Relaxed structures: Amm2 La4O4Se3(110) on F-43m AlP(110)

1 cell of La4O4Se3(110) on 6 of AlP(110), with [1-10] along [1-1-1]; the film is strained by +1.7% and +0.0% in the plane and −0.7% along its normal. The learned potential PET-MAD placed the film on the substrate, for up to three pairs of terminations. DFT then relaxed up to 6 Å on each side of the interface, with the rest of the substrate held and the rest of the film rigid, and the same atoms of each slab alone.

The interface (60 Al, 40 La, 40 O, 60 P and 30 Se atoms), relaxed in r2SCAN+rVV10:
230
Lattice="7.7267 5.4636 0 -7.7267 10.9272 0 0 0 50.4" pbc="T T F"
P -0.005 1.223 6.725
P -3.868 6.686 6.725
P -0.005 6.686 6.725
P 3.858 6.686 6.725
P -3.868 12.15 6.725
P -0.005 12.15 6.725
Al 1.927 2.326 7.333
Al -1.936 7.79 7.333
Al 1.927 7.79 7.333
Al 5.791 7.79 7.333
Al -1.936 13.253 7.333
Al 1.927 13.253 7.333
Al -0.001 0.003 8.747
Al -3.864 5.466 8.747
Al -0.001 5.466 8.747
Al 3.862 5.466 8.747
Al -3.864 10.93 8.747
Al -0.001 10.93 8.747
P -1.934 4.099 8.842
P 1.93 4.099 8.842
P 5.793 4.099 8.842
P -5.797 9.562 8.842
P -1.934 9.562 8.842
P 1.93 9.562 8.842
P 0 1.342 10.741
P -3.863 6.806 10.741
P 0 6.806 10.741
P 3.863 6.806 10.741
P -3.863 12.269 10.741
P 0 12.269 10.741
Al 1.933 2.717 10.779
Al -1.93 8.181 10.779
Al 1.933 8.181 10.779
Al 5.796 8.181 10.779
Al -1.93 13.644 10.779
Al 1.933 13.644 10.779
Al 0 0 12.687
P -1.932 4.098 12.687
P 1.932 4.098 12.687
P 5.795 4.098 12.687
Al -3.863 5.464 12.687
Al 0 5.464 12.687
Al 3.863 5.464 12.687
P -5.795 9.561 12.687
P -1.932 9.561 12.687
P 1.932 9.561 12.687
Al -3.863 10.927 12.687
Al 0 10.927 12.687
P 0 1.366 14.619
Al -1.932 2.732 14.619
Al 1.932 2.732 14.619
P -3.863 6.83 14.619
P 0 6.83 14.619
P 3.863 6.83 14.619
Al -5.795 8.195 14.619
Al -1.932 8.195 14.619
Al 1.932 8.195 14.619
P -3.863 12.293 14.619
P 0 12.293 14.619
Al -1.932 13.659 14.619
Al 0 0 16.55
P -1.932 4.098 16.55
P 1.932 4.098 16.55
P 5.795 4.098 16.55
Al -3.863 5.464 16.55
Al 0 5.464 16.55
Al 3.863 5.464 16.55
P -5.795 9.561 16.55
P -1.932 9.561 16.55
P 1.932 9.561 16.55
Al -3.863 10.927 16.55
Al 0 10.927 16.55
P 0 1.366 18.482
Al -1.932 2.732 18.482
Al 1.932 2.732 18.482
P -3.863 6.83 18.482
P 0 6.83 18.482
P 3.863 6.83 18.482
Al -5.795 8.195 18.482
Al -1.932 8.195 18.482
Al 1.932 8.195 18.482
P -3.863 12.293 18.482
P 0 12.293 18.482
Al -1.932 13.659 18.482
Al 0.023 10.843 20.303
P -1.935 4.128 20.415
P 1.981 4.088 20.398
P 5.729 4.074 20.412
Al 7.657 5.443 20.383
Al 0.039 5.453 20.407
P -1.942 9.54 20.408
P -5.822 9.584 20.378
Al -3.867 10.904 20.427
Al -3.847 5.504 20.463
Al 3.857 5.538 20.516
P 1.989 9.539 20.46
P -0.11 1.458 22.196
P 0.124 6.939 22.244
P -0.047 12.282 22.159
Al 1.926 13.547 22.188
Al 1.927 2.622 22.254
Al -1.897 8.127 22.312
Al -2.025 13.559 22.287
Al -1.968 2.92 22.459
P -3.851 6.821 22.467
P -3.902 12.092 22.526
P 3.904 6.863 22.585
Al 2.05 8.323 22.553
Al 0.173 10.442 23.475
Al 7.48 5.518 24.021
P -6.068 9.553 23.987
P 1.836 3.968 24.108
Al 0.087 5.518 24.075
P -1.971 14.834 24.188
P -1.712 9.351 24.334
Al -3.849 10.328 24.285
P -1.9 4.321 24.351
Al 3.831 5.308 24.454
P 1.992 9.685 24.574
Al -3.813 5.72 24.675
O -0.367 0.917 25.523
La -4.084 13.467 25.8
Se 0.934 13.948 25.827
Se 0.94 6.49 26.102
O -3.57 6.751 26.101
O 4.083 5.119 26.236
La -0.181 3.002 26.437
La -0.486 11.273 26.538
Se -3.954 10.579 26.68
La -1.581 7.536 27.084
La 6.452 4.948 27.191
O 2.057 3.107 27.336
Se 4.404 8.524 27.533
O 1.466 11.275 27.524
La -4.964 7.599 28.036
O -0.629 9.58 28.021
La 2.793 5.316 28.222
O -0.199 1.343 28.27
Se -2.407 12.971 28.304
Se -1.751 4.616 28.579
O -2.8 8.014 29.048
La 1.695 9.632 29.034
O 5.002 5.351 29.07
La 1.979 1.635 29.219
Se 0.065 13.973 29.474
Se 0.402 6.675 29.926
O 2.695 3.782 30.017
La 5.99 7.287 30.01
La -1.942 10.064 29.955
O 2.837 11.575 30.027
Se -5.738 9.655 30.515
O 0.3 10.246 30.849
La 4.956 3.761 30.887
La -2.711 6.561 30.939
O 0.458 2.169 30.964
Se 3.117 7.827 31.298
La 1.28 4.229 31.839
O 6.018 5.683 31.836
O -1.911 8.708 31.839
Se -4.061 11.686 31.829
La 1.41 12.215 31.835
Se 4.934 9.149 32.364
O 3.508 4.284 32.731
La 0.33 8.677 32.705
La 0.49 0.616 32.803
O -4.148 7.092 32.777
Se -1.468 12.78 33.131
O 1.23 2.733 33.671
Se -0.92 5.711 33.662
La 4.551 6.24 33.668
La -3.306 9.182 33.671
O 1.432 10.635 33.669
Se 0.348 14.102 34.197
La 3.471 2.703 34.538
O 6.72 6.582 34.61
O -1.078 9.237 34.563
La 3.631 11.033 34.636
Se 1.673 6.805 34.963
La -0.165 3.208 35.504
O 4.574 4.661 35.501
O -3.356 7.686 35.504
Se -5.505 10.664 35.494
La -0.034 11.193 35.501
Se 3.49 8.127 36.029
O 2.063 3.263 36.396
La -1.114 7.656 36.37
O 2.134 11.534 36.443
La 6.772 5.058 36.468
Se -2.913 11.758 36.796
O -0.214 1.712 37.336
Se -2.364 4.69 37.327
La 3.107 5.219 37.333
La -4.75 8.16 37.337
O -0.012 9.614 37.334
Se -1.096 13.08 37.862
La 2.027 1.682 38.203
O -2.522 8.216 38.228
O 5.276 5.56 38.275
La 2.165 10.033 38.323
Se 0.24 5.833 38.722
O 3.134 3.585 39.132
La 6.082 7.62 39.109
La -1.499 10.219 39.125
Se 0.827 15.108 39.077
O 2.929 12.136 39.243
Se 2.103 7.128 39.78
O 0.514 2.22 39.943
La -2.549 6.712 40.023
La 5.288 3.958 40.119
O 0.659 10.485 40.111
Se -4.3 10.874 40.437
O -1.61 8.691 40.923
O 5.917 6.203 41.089
La 1.368 12.52 41.053
La 1.549 3.971 41.241
Se 4.281 9.256 41.211
Se -2.438 12.133 41.563
La 0.588 0.545 41.681
O 3.773 4.556 41.785
O -4.01 7.289 42.106
La 0.526 8.905 42.077
La 4.28 6.398 42.549
O 1.282 2.312 42.628
Se -0.813 5.477 42.683
La -2.907 9.399 42.737
O 1.71 10.872 42.81
Se -0.32 14.308 42.792
La 3.695 11.056 43.422
O -1.041 9.234 43.588
Se 1.232 6.325 43.722

The strained slab of Amm2 La4O4Se3(110) alone (40 La, 40 O and 30 Se atoms), relaxed in r2SCAN+rVV10:
110
Lattice="7.7267 5.4636 0 -7.7267 10.9272 0 0 0 32" pbc="T T F"
Se -1.14 13.704 6.607
O -0.565 1.251 7.232
La 3.695 2.9 7.284
Se 0.876 5.929 7.535
O 4.269 4.746 8.114
La -0.254 3.122 8.168
O -3.202 7.508 8.261
La -0.329 11.478 8.291
La 6.504 5.153 8.6
Se -3.756 10.936 8.712
O 2.073 3.083 8.936
La -1.227 7.448 9.034
Se 4.356 8.537 9.148
O 1.679 11.422 9.06
La 2.813 5.299 9.835
La -4.723 7.777 9.764
O -0.428 9.673 9.754
O -0.197 1.478 9.989
Se -2.635 12.648 9.969
Se -1.89 4.599 10.355
La 1.83 9.798 10.74
O 5.03 5.331 10.803
La 1.934 1.703 10.88
O -2.683 8.087 10.941
Se -0.004 13.843 10.983
O 2.688 3.808 11.71
Se 0.441 6.676 11.689
La 5.985 7.265 11.714
La -1.836 10.084 11.706
O 2.861 11.668 11.75
Se -5.974 9.701 12.177
La 4.925 3.819 12.578
O 0.382 10.262 12.601
O 0.442 2.192 12.708
La -2.673 6.578 12.718
Se 3.114 7.831 13.03
La 1.276 4.233 13.57
O 6.014 5.687 13.568
O -1.915 8.712 13.57
Se -4.065 11.69 13.561
La 1.406 12.219 13.567
Se 4.93 9.153 14.096
La 0.326 8.682 14.437
La 0.487 0.621 14.535
O 3.504 4.289 14.463
O -4.152 7.097 14.509
Se -1.472 12.784 14.862
O 1.226 2.738 15.403
Se -0.923 5.716 15.394
La 4.548 6.245 15.4
La -3.309 9.186 15.403
O 1.429 10.64 15.401
Se 0.345 14.106 15.928
La 3.468 2.708 16.27
O 6.716 6.586 16.342
O -1.081 9.242 16.295
La 3.628 11.037 16.368
Se 1.669 6.81 16.695
La -0.168 3.212 17.236
O 4.57 4.666 17.233
O -3.359 7.691 17.236
Se -5.509 10.669 17.226
La -0.038 11.198 17.232
Se 3.486 8.132 17.761
O 2.06 3.267 18.128
La -1.118 7.661 18.102
La 6.769 5.063 18.2
O 2.131 11.539 18.174
Se -2.916 11.763 18.527
O -0.218 1.717 19.068
Se -2.368 4.695 19.059
La 3.103 5.224 19.065
La -4.754 8.165 19.068
O -0.016 9.619 19.066
Se -1.099 13.085 19.594
La 2.023 1.687 19.935
O 5.272 5.565 20.007
O -2.526 8.22 19.96
La 2.161 10.037 20.055
Se 0.237 5.838 20.454
La 6.079 7.625 20.841
Se 0.824 15.113 20.808
O 3.131 3.589 20.864
La -1.503 10.224 20.857
O 2.925 12.141 20.974
Se 2.1 7.132 21.512
O 0.51 2.225 21.675
La -2.552 6.716 21.755
O 0.655 10.49 21.843
La 5.284 3.963 21.851
Se -4.304 10.879 22.169
O -1.613 8.695 22.655
O 5.913 6.207 22.821
La 1.365 12.525 22.784
Se 4.278 9.26 22.943
La 1.546 3.975 22.973
Se -2.441 12.137 23.295
La 0.585 0.55 23.413
O 3.77 4.56 23.517
O -4.013 7.294 23.838
La 0.522 8.91 23.809
La 4.277 6.402 24.281
O 1.279 2.317 24.36
Se -0.816 5.482 24.415
La -2.91 9.403 24.469
O 1.706 10.877 24.541
Se -0.324 14.312 24.524
La 3.692 11.061 25.153
O -1.044 9.238 25.319
Se 1.228 6.33 25.454
